Crystal record: Ni6Au2Sn7Pb5 (Pm)

This crystal was modelled from Ni3AuSn6 (R-3m; itself a constructed crystal) by replacing 41.7% of the Sn by Pb in an ordered pattern.

Method
r2SCAN: meta-GGA DFT (our DFT code), gave the structure
HSE06: hybrid DFT (our DFT code), at the r2SCAN geometry
PBEsol: plane-wave DFT (our DFT code), relaxed for itself

Computing times, on virtual CPUs of a shared AMD EPYC server
Method | k-points | One run
r2SCAN (our DFT code) | 8×5×3 | 4.7 min on 2 CPUs
r2SCAN (VASP) | 8×5×3 | not given
PBEsol (our DFT code) | 8×5×3 | 2.9 min on 2 CPUs
r2SCAN (our DFT code, second run) | 8×5×3 | 2.8 min on 2 CPUs
HSE06 (our DFT code) | 8×5×3 | 2.4 min on 16 CPUs
HSEsol (our DFT code) | 8×5×3 | 2.7 min on 16 CPUs
One run is the wall time to compute the 20-atom cell from scratch, at fixed geometry with those k-points, plus any analysis of its bands, orbitals and charges, which differs between methods.

The properties listed below are for a state with no moment on Ni. HSE06 tends to make a metal's bands too wide and its moments too large, so a GGA is often nearer to measurement. The density of states is a broadened average over interpolated bands, and can be 20% or more from the value at the Fermi level itself.

Structure
The crystal is monoclinic (Pm). Its primitive cell in fractional coordinates:
a, b, c = 4.344, 7.572, 13.006 Å; α, β, γ = 100.96°, 90°, 90°
Ni 0 0.9908 0.9988
Ni 0.5 0.5059 0.9957
Ni 0.5 0.0729 0.7111
Ni 0 0.5728 0.7154
Ni 0 0.429 0.2917
Ni 0.5 0.9282 0.2917
Sn 0 0.9247 0.7796
Sn 0.5 0.4299 0.7812
Sn 0 0.7945 0.3846
Sn 0.5 0.2937 0.3848
Sn 0 0.6422 0.9222
Sn 0 0.3611 0.0751
Sn 0.5 0.8544 0.0759
Pb 0.5 0.5725 0.2209
Pb 0 0.0735 0.2201
Pb 0.5 0.7066 0.617
Pb 0 0.2077 0.6173
Pb 0.5 0.1414 0.9238
Au 0 0.4992 0.4968
Au 0.5 0.9992 0.4963

Stability
At 0 K, the machine-learned potential PET-OMat-S finds no imaginary vibration in a supercell of 40 atoms. Its r2SCAN energy of mixing from Ni3AuSn6 and Ni3AuPb6 in the R-3m structure is +19 meV/atom.

Properties
Property | r2SCAN | HSE06 | PBEsol
Formation energy (eV/atom) | −0.053 | n/a | −0.106
Volume per atom (Å³) | 21.00 | n/a | 20.62
Density of states within 0.4 eV of E_F (states/eV per atom) | 0.41 | 0.34 | 0.43

It has no band gap in r2SCAN. It has none in HSE06 or HSEsol either.